Relaxed structures: Rb2TeBr4I2

Films of Rb2TeBr4I2 with (101) faces were cut to different thicknesses. Each has the bulk's composition, and bare surfaces. Indices refer to the conventional cell of the ordered crystal (I4/m). The in-plane lattice was held at the bulk's, and all atoms relaxed.

Rb2TeBr4I2 (I4/m), relaxed in HSE06:
{"group": "I4/m", "cell": {"a": 7.945, "c": 11.608}, "sites": [["Br", "8h", 0.1802, 0.7106, 0], ["I", "4e", 0, 0, 0.2529], ["Rb", "4d", 0, 0.5, 0.25], ["Te", "2a", 0, 0, 0]]}

The (101) surface of Rb2TeBr4I2 (I4/m), 6.4 Å film, relaxed in HSE06:
9
Lattice="7.948 0 0 -3.974 7.0344 0 0 0 16.7383" pbc="T T F"
I 0.365 6.681 6.534
Br 1.608 2.873 6.815
Br 5.778 3.631 6.938
Rb 4.098 6.739 7.279
Te 0 4.413 8.369
Rb 3.85 2.088 9.459
Br 2.17 5.195 9.8
Br -1.608 5.953 9.923
I -0.365 2.145 10.204

The (101) surface of Rb2TeBr4I2 (I4/m), 6.4 Å film, relaxed in PBEsol:
9
Lattice="7.6731 0 0 -3.8365 6.8494 0 0 0 16.7383" pbc="T T F"
I 0.273 6.586 6.554
Br 1.667 2.824 6.811
Br 5.533 3.438 6.938
Rb 3.966 6.568 7.224
Te 0 4.297 8.369
Rb 3.707 2.027 9.515
Br 2.14 5.156 9.8
Br -1.667 5.77 9.927
I -0.273 2.008 10.184

The (101) surface of Rb2TeBr4I2 (I4/m), 6.4 Å film, relaxed in r2SCAN:
9
Lattice="7.7868 0 0 -3.8934 6.9865 0 0 0 16.7383" pbc="T T F"
I 0.28 6.686 6.53
Br 1.659 2.89 6.797
Br 5.622 3.528 6.944
Rb 4.033 6.702 7.212
Te 0 4.383 8.369
Rb 3.754 2.064 9.526
Br 2.165 5.238 9.794
Br -1.659 5.876 9.942
I -0.28 2.08 10.208

The (101) surface of Rb2TeBr4I2 (I4/m), 6.4 Å film, relaxed in r2SCAN+rVV10:
9
Lattice="7.6143 0 0 -3.8071 6.8908 0 0 0 16.7383" pbc="T T F"
I 0.24 6.623 6.537
Br 1.674 2.869 6.791
Br 5.474 3.437 6.943
Rb 3.941 6.619 7.176
Te 0 4.323 8.369
Rb 3.673 2.027 9.562
Br 2.141 5.209 9.796
Br -1.674 5.778 9.947
I -0.24 2.023 10.202

The (101) surface of Rb2TeBr4I2 (I4/m), 12.7 Å film, relaxed in HSE06:
18
Lattice="7.948 0 0 -3.974 7.0344 0 0 0 23.0948" pbc="T T F"
I -0.005 6.415 6.171
Br 1.922 2.954 6.897
Br 6.017 2.953 6.896
Rb 3.968 6.893 7.062
Te -0.005 4.324 8.206
Br -1.9 5.684 9.612
Br 1.887 5.685 9.614
Rb 3.968 1.783 9.708
I -0.005 2.217 10.28
I 3.979 3.988 12.815
Rb 0.006 4.422 13.387
Br 2.087 0.52 13.481
Br 5.874 0.521 13.483
Te 3.979 1.881 14.889
Rb 3.98 6.347 16.033
Br 2.052 3.251 16.198
Br 5.905 3.252 16.199
I 0.005 6.825 16.923

The (101) surface of Rb2TeBr4I2 (I4/m), 12.7 Å film, relaxed in PBEsol:
18
Lattice="7.6731 0 0 -3.8365 6.8494 0 0 0 23.0948" pbc="T T F"
I -0.008 6.296 6.323
Br 1.921 2.797 7
Br 5.73 2.799 6.998
Rb 3.823 6.616 7.16
Te -0.011 4.15 8.316
Rb 3.824 1.679 9.834
Br -1.895 5.493 9.763
Br 1.871 5.488 9.77
I -0.015 2.034 10.351
I 3.851 4.008 12.744
Br 5.731 0.549 13.332
Br 1.965 0.554 13.325
Rb 0.013 4.363 13.261
Te 3.848 1.892 14.779
Rb 3.85 6.276 15.934
Br 1.916 3.245 16.095
Br 5.78 3.243 16.097
I 0.008 6.595 16.772

The (101) surface of Rb2TeBr4I2 (I4/m), 12.7 Å film, relaxed in r2SCAN:
18
Lattice="7.7868 0 0 -3.8934 6.9865 0 0 0 23.0948" pbc="T T F"
I -0.006 6.42 6.237
Br 1.93 2.913 6.927
Br 5.838 2.916 6.926
Rb 3.883 6.782 7.081
Te -0.009 4.27 8.255
Br -1.906 5.621 9.703
Br 1.888 5.617 9.708
Rb 3.883 1.735 9.778
I -0.011 2.131 10.305
I 3.905 4.032 12.79
Rb 0.01 4.428 13.316
Br 2.006 0.546 13.387
Br 5.799 0.542 13.392
Te 3.903 1.893 14.84
Rb 3.904 6.367 16.013
Br 1.963 3.25 16.168
Br 5.842 3.247 16.169
I 0.006 6.729 16.858

The (101) surface of Rb2TeBr4I2 (I4/m), 12.7 Å film, relaxed in r2SCAN+rVV10:
18
Lattice="7.6143 0 0 -3.8071 6.8908 0 0 0 23.0948" pbc="T T F"
I -0.007 6.391 6.322
Br 1.925 2.891 6.978
Br 5.672 2.892 6.977
Rb 3.797 6.661 7.128
Te -0.008 4.222 8.317
Rb 3.798 1.71 9.838
Br -1.893 5.55 9.789
Br 1.875 5.546 9.794
I -0.01 2.074 10.327
I 3.817 4.004 12.768
Br 1.932 0.533 13.301
Br 5.7 0.529 13.306
Rb 0.01 4.369 13.257
Te 3.816 1.856 14.778
Rb 3.817 6.308 15.966
Br 1.882 3.188 16.117
Br 5.749 3.186 16.118
I 0.007 6.579 16.773

The (101) surface of Rb2TeBr4I2 (I4/m), 19.1 Å film, relaxed in HSE06:
27
Lattice="7.948 0 0 -3.974 7.0344 0 0 0 29.4512" pbc="T T F"
I 0.336 6.617 6.378
Br 1.679 2.815 6.576
Br 5.808 3.464 6.806
Rb 4.2 6.617 7.079
Te 0.065 4.297 8.128
Br 2.223 5.122 9.561
Rb 3.93 1.965 9.696
Br -1.543 5.753 9.807
I -0.181 2.003 9.971
Br 5.323 0.474 12.783
Rb -0.023 4.241 13.084
I 4.004 4.225 13.082
Br 1.634 1.044 13.587
Te 3.974 1.792 14.726
Br 6.314 2.54 15.864
I -0.03 6.394 16.37
Rb 3.997 6.377 16.368
Br 2.625 3.11 16.668
I 0.181 1.581 19.48
Br -2.431 4.866 19.644
Rb 4.018 1.619 19.755
Br 1.751 5.497 19.89
Te 3.909 6.322 21.323
Rb -0.226 4.001 22.372
Br 2.14 0.12 22.645
Br 6.269 0.769 22.875
I 3.638 4.002 23.073

The (101) surface of Rb2TeBr4I2 (I4/m), 19.1 Å film, relaxed in PBEsol:
27
Lattice="7.6731 0 0 -3.8365 6.8494 0 0 0 29.4512" pbc="T T F"
I 0.355 6.493 6.58
Br 1.816 2.706 6.766
Br 5.631 3.258 6.966
Rb -3.547 6.404 7.211
Te 0.136 4.143 8.301
Rb 3.863 1.855 9.848
Br 2.253 5.024 9.759
Br -1.508 5.536 9.993
I -0.065 1.847 10.124
Br 5.337 0.421 12.897
I 3.909 4.136 13.036
Rb 0.025 4.104 13.153
Br 1.584 0.907 13.474
Te 3.837 1.745 14.726
Br 6.089 2.583 15.977
Rb 3.811 6.236 16.299
I -0.073 6.204 16.415
Br 2.336 3.069 16.555
I 0.065 1.643 19.327
Br -2.328 4.803 19.458
Rb 3.81 1.635 19.603
Br 1.583 5.315 19.692
Te 3.7 6.196 21.15
Rb -0.289 3.936 22.24
Br 2.042 0.232 22.485
Br 5.857 0.784 22.686
I 3.482 3.846 22.871

The (101) surface of Rb2TeBr4I2 (I4/m), 19.1 Å film, relaxed in r2SCAN:
27
Lattice="7.7868 0 0 -3.8934 6.9865 0 0 0 29.4512" pbc="T T F"
I 0.304 6.632 6.452
Br 1.743 2.823 6.647
Br 5.662 3.4 6.88
Rb -3.65 6.586 7.106
Te 0.08 4.277 8.206
Br 2.229 5.149 9.651
Rb 3.861 1.94 9.762
Br -1.553 5.7 9.914
I -0.125 1.959 10.042
Br 5.349 0.445 12.85
I 3.954 4.203 13.038
Rb 0.015 4.208 13.121
Br 1.596 0.969 13.505
Te 3.893 1.78 14.726
Br 6.191 2.591 15.946
Rb 3.878 6.338 16.331
I -0.06 6.343 16.413
Br 2.438 3.115 16.602
I 0.125 1.6 19.409
Br -2.341 4.846 19.537
Rb 3.926 1.62 19.689
Br 1.664 5.397 19.8
Te 3.813 6.269 21.245
Rb -0.243 3.96 22.346
Br 2.124 0.16 22.571
Br 6.044 0.737 22.804
I 3.589 3.914 22.999

The (101) surface of Rb2TeBr4I2 (I4/m), 19.1 Å film, relaxed in r2SCAN+rVV10:
27
Lattice="7.6143 0 0 -3.8071 6.8908 0 0 0 29.4512" pbc="T T F"
I 0.258 6.633 6.578
Br 1.732 2.857 6.752
Br 5.489 3.382 7
Rb -3.592 6.558 7.19
Te 0.065 4.275 8.324
Br 2.197 5.159 9.768
Rb 3.764 1.949 9.87
I -0.104 1.954 10.131
Br -1.566 5.66 10.052
Br 5.281 0.452 12.855
Rb 0.009 4.176 13.142
I 3.851 4.179 13.06
Br 1.533 0.932 13.487
Te 3.807 1.755 14.726
Br 6.082 2.579 15.964
Rb 3.798 6.226 16.309
I -0.044 6.223 16.391
Br 2.333 3.059 16.596
I 0.104 1.557 19.32
Br -2.241 4.741 19.399
Rb 3.85 1.562 19.582
Br 1.61 5.242 19.683
Te 3.742 6.127 21.128
Rb -0.216 3.843 22.261
Br 2.125 0.129 22.452
Br 5.882 0.654 22.7
I 3.55 3.769 22.874
